Relaxed structures from a DFT study of the aqueous equilibrium [Ni(H2O)6]²⁺ + C7H3NO4²⁻ ⇌ [Ni(C7H3NO4)(H2O)3] + 3 H2O; ligand, in any protonation state: dipicolinate

They can include metastable forms and fragments. Learned potentials proposed many of the starting structures.

A dissolved species (7 C, 9 H, 1 N, 1 Ni and 7 O atoms, triplet), relaxed in B3LYP-D4 in a continuum of water:
25
pbc="F F F"
Ni -1.276 -0.421 -0.118
N 0.587 0.22 0.01
C 1.333 -0.212 1.023
C 0.597 -1.169 1.953
O -0.615 -1.419 1.627
O 1.192 -1.635 2.94
C 2.655 0.22 1.15
C 3.153 1.107 0.189
C 2.339 1.542 -0.864
C 1.028 1.064 -0.92
C -0.02 1.409 -1.971
O -1.159 0.848 -1.809
O 0.277 2.188 -2.893
H 3.273 -0.128 1.978
H 4.183 1.463 0.26
H 2.708 2.233 -1.622
O -0.713 -2.084 -1.311
O -2.001 1.195 1.054
O -3.246 -1.077 -0.296
H -1.277 -2.208 -2.092
H -0.758 -2.926 -0.829
H -2.669 1.732 0.597
H -2.423 0.915 1.882
H -3.827 -0.818 0.438
H -3.341 -2.04 -0.375

A dissolved species (7 C, 11 H, 1 N, 1 Ni and 8 O atoms, triplet), relaxed in B3LYP-D4 in a continuum of water:
28
pbc="F F F"
Ni -0.423 1.022 0.769
N 0.138 -0.463 -0.643
C 0.243 -1.798 -0.535
C -0.359 -2.508 0.674
O -1.414 -2.005 1.175
O 0.21 -3.543 1.072
C 0.849 -2.566 -1.538
C 1.319 -1.939 -2.689
C 1.166 -0.559 -2.812
C 0.571 0.145 -1.766
C 0.328 1.642 -1.871
O -0.259 2.183 -0.873
O 0.678 2.243 -2.9
H 0.928 -3.645 -1.408
H 1.787 -2.521 -3.486
H 1.494 -0.023 -3.702
O -0.392 -0.006 2.613
O -2.402 0.382 0.434
O 1.617 1.449 1.167
O -1.102 2.704 1.852
H -0.605 2.891 2.665
H -0.924 0.434 3.295
H -2.248 -0.583 0.624
H 1.839 1.36 2.108
H -0.854 -0.853 2.414
H 1.872 2.354 0.927
H -3.025 0.689 1.111
H -1.033 3.515 1.322

A dissolved species (7 C, 9 H, 1 N, 1 Ni and 7 O atoms, triplet), relaxed in B3LYP-D4 in a continuum of water:
25
pbc="F F F"
Ni 0.298 -0.156 1.307
N -0.178 0.119 -0.589
C -1.116 1.018 -0.879
C -1.687 1.715 0.351
O -1.19 1.341 1.469
O -2.57 2.577 0.204
C -1.482 1.241 -2.207
C -0.837 0.497 -3.203
C 0.146 -0.44 -2.861
C 0.454 -0.605 -1.509
C 1.483 -1.565 -0.923
O 1.587 -1.537 0.353
O 2.139 -2.294 -1.686
H -2.25 1.975 -2.454
H -1.101 0.649 -4.251
H 0.659 -1.029 -3.622
O -1.176 -1.668 1.543
O 0.763 -0.42 3.322
O 1.815 1.327 1.233
H -0.791 -2.559 1.584
H -1.702 -1.582 2.354
H 0.59 -1.315 3.656
H 1.688 -0.232 3.551
H 2.707 0.952 1.314
H 1.752 1.99 1.939

A dissolved species with 12 outer waters (7 C, 33 H, 1 N, 1 Ni and 19 O atoms, triplet), relaxed in B3LYP-D4 in a continuum of water:
61
pbc="F F F"
Ni 0.339 -0.107 0.032
N 2.314 0.145 -0.071
C 3.046 -0.178 0.993
C 2.224 -0.718 2.152
O 0.976 -0.843 1.914
O 2.777 -0.984 3.236
C 4.43 0.004 0.98
C 5.011 0.53 -0.179
C 4.214 0.867 -1.279
C 2.836 0.659 -1.182
C 1.798 0.981 -2.249
O 0.59 0.731 -1.921
O 2.157 1.458 -3.342
H 5.031 -0.258 1.851
H 6.091 0.683 -0.224
H 4.65 1.285 -2.186
O 0.488 -2.055 -0.702
O 0.166 1.802 0.924
O -1.733 -0.247 0.139
H 0.239 -2.19 -1.652
H -0.063 -2.686 -0.173
H -0.665 2.305 0.728
H 0.139 1.685 1.901
H -2.118 0.109 0.982
H -2.195 -1.099 -0.054
O -1.041 -2.106 3.146
H -1.773 -1.472 3.084
H -0.27 -1.625 2.75
O -1.129 -3.682 0.8
H -1.927 -3.384 0.314
H -1.162 -3.194 1.654
O -0.137 -2.414 -3.32
H -1.094 -2.18 -3.389
H -0.085 -3.347 -3.575
O -3.143 -2.461 -0.676
H -4.08 -2.435 -0.428
H -3.109 -2.231 -1.637
O -2.744 -1.574 -3.229
H -3.368 -1.614 -3.969
H -2.587 -0.613 -3.04
O -2.105 0.914 -2.349
H -2.145 0.598 -1.416
H -1.133 0.985 -2.486
O -3.283 3.319 -1.79
H -2.847 2.494 -2.118
H -2.859 4.041 -2.279
O 0.732 -0.608 5.097
H 0.058 -1.253 4.819
H 1.503 -0.817 4.517
O -2.646 0.88 2.407
H -1.859 1.071 2.976
H -3.314 0.483 2.985
O -0.301 1.5 3.665
H -0.302 2.295 4.219
H 0.095 0.78 4.222
O -2.187 3.156 0.756
H -2.631 3.217 -0.122
H -2.65 2.455 1.254
O 4.475 2.068 -4.715
H 3.686 1.861 -4.164
H 4.624 3.015 -4.583

A dissolved species with 12 outer waters (7 C, 35 H, 1 N, 1 Ni and 20 O atoms, triplet), relaxed in B3LYP-D4 in a continuum of water:
64
pbc="F F F"
Ni -0.323 0.793 -0.636
N -0.246 -0.473 -2.375
C -0.389 -1.801 -2.514
C -1.018 -2.612 -1.389
O -1.943 -2.051 -0.721
O -0.589 -3.769 -1.202
C -0.014 -2.46 -3.692
C 0.484 -1.719 -4.76
C 0.588 -0.335 -4.626
C 0.212 0.249 -3.417
C 0.255 1.753 -3.233
O -0.163 2.183 -2.106
O 0.663 2.477 -4.158
H -0.132 -3.541 -3.76
H 0.775 -2.211 -5.69
H 0.947 0.295 -5.439
O -0.301 -0.61 0.885
O -2.425 0.659 -0.74
O 1.778 0.712 -0.413
O -0.399 2.301 0.869
H -0.206 3.179 0.461
H -0.722 -0.362 1.733
H -2.507 -0.322 -0.786
H 1.964 0.966 0.521
H -0.87 -1.328 0.55
H 2.346 1.3 -0.984
H -2.809 0.931 0.123
H 0.345 2.114 1.495
O 0.996 -0.694 3.788
H 1.239 -1.48 3.235
H 0.023 -0.634 3.717
O 0.162 4.466 -0.765
H -0.039 3.746 -1.415
H -0.543 5.122 -0.871
O 1.75 1.407 2.255
H 2.38 1.959 2.739
H 1.517 0.646 2.857
O -0.532 -4.348 1.542
H -1.331 -3.865 1.841
H -0.56 -4.233 0.565
O -2.809 -2.677 1.836
H -2.652 -2.529 0.872
H -3.709 -3.028 1.91
O 2.168 4.468 -2.896
H 1.613 4.727 -2.135
H 1.57 3.902 -3.435
O 2.455 -1.966 -0.325
H 3.403 -2.037 -0.51
H 2.249 -1.005 -0.411
O -1.853 -0.467 3.214
H -2.331 0.317 2.855
H -2.284 -1.251 2.798
O -2.87 1.663 1.822
H -2.009 2.092 1.601
H -3.466 2.37 2.108
O 1.711 -2.846 2.227
H 0.91 -3.385 2.025
H 2.006 -2.516 1.347
O 3.403 2.2 -1.937
H 4.214 2.431 -1.46
H 3.026 3.061 -2.247
O -2.028 -0.624 5.982
H -1.112 -0.745 6.274
H -1.967 -0.567 5
